Relaxed structures: Fm-3m ZrO2(111) on Fd-3m Ge(111)

4 cells of ZrO2(111) on 3 of Ge(111), with [1-10] along [1-21]; the film is strained by −3.6% and −3.6% in the plane and +4.3% along its normal. The learned potential PET-MAD placed the film on the substrate, for up to three pairs of terminations. DFT then relaxed up to 6 Å on each side of the interface, with the rest of the substrate held and the rest of the film rigid, and the same atoms of each slab alone.

The strained slab of Fm-3m ZrO2(111) alone (56 O and 28 Zr atoms), relaxed in r2SCAN+rVV10:
84
Lattice="0 6.9296 0 -6.0012 -3.4648 0 0 0 33.6" pbc="T T F"
O -4.366 0.564 6.791
O -1.365 2.297 6.791
O -4.366 4.032 6.792
O -1.366 5.763 6.792
Zr -3.367 -1.167 7.65
Zr -0.365 0.565 7.65
Zr -3.364 2.298 7.651
Zr -0.365 4.031 7.651
O -5.367 -1.166 8.444
O -2.366 0.567 8.443
O -5.365 2.297 8.442
O -2.365 4.029 8.442
O -3.366 -1.167 9.876
O -0.365 0.565 9.877
O -3.366 2.299 9.878
O -0.366 4.032 9.877
Zr -5.366 -1.167 10.674
Zr -2.366 0.566 10.674
Zr -5.367 2.298 10.674
Zr -2.366 4.031 10.674
O -4.366 0.565 11.468
O -1.365 2.298 11.468
O -4.367 4.031 11.469
O -1.366 5.763 11.469
O -5.367 -1.166 12.952
O -2.366 0.566 12.952
O -5.367 2.299 12.952
O -2.366 4.031 12.952
Zr -4.367 0.566 13.741
Zr -1.366 2.298 13.741
Zr -4.367 4.031 13.741
Zr -1.366 5.763 13.741
O -3.367 -1.166 14.529
O -0.366 0.566 14.529
O -3.367 2.298 14.529
O -0.366 4.031 14.529
O -4.367 0.566 16.012
O -1.366 2.298 16.012
O -4.367 4.031 16.012
O -1.366 5.763 16.012
Zr -3.366 -1.167 16.801
Zr -0.366 0.566 16.801
Zr -3.366 2.298 16.801
Zr -0.366 4.031 16.801
O -5.367 -1.166 17.589
O -2.366 0.566 17.589
O -5.367 2.298 17.589
O -2.366 4.031 17.589
O -3.366 -1.166 19.072
O -0.366 0.566 19.072
O -3.366 2.299 19.072
O -0.366 4.031 19.072
Zr -5.367 -1.167 19.86
Zr -2.366 0.566 19.86
Zr -5.367 2.298 19.86
Zr -2.366 4.031 19.86
O -4.367 0.566 20.649
O -1.366 2.298 20.649
O -4.367 4.031 20.649
O -1.366 5.763 20.649
O -5.366 -1.165 22.126
O -2.366 0.567 22.126
O -5.366 2.3 22.126
O -2.366 4.032 22.126
Zr -4.37 0.567 22.911
Zr -1.369 2.299 22.911
Zr -4.37 4.032 22.911
Zr -1.369 5.764 22.911
O -3.367 -1.165 23.705
O -0.366 0.568 23.705
O -3.367 2.3 23.705
O -0.366 4.032 23.705
O -4.366 0.562 25.136
O -1.366 2.294 25.136
O -4.366 4.027 25.136
O -1.366 5.759 25.136
Zr -3.369 -1.174 25.929
Zr -0.368 0.559 25.929
Zr -3.369 2.291 25.929
Zr -0.368 4.023 25.929
O -5.365 -1.168 26.791
O -2.365 0.564 26.791
O -5.365 2.297 26.791
O -2.365 4.029 26.791
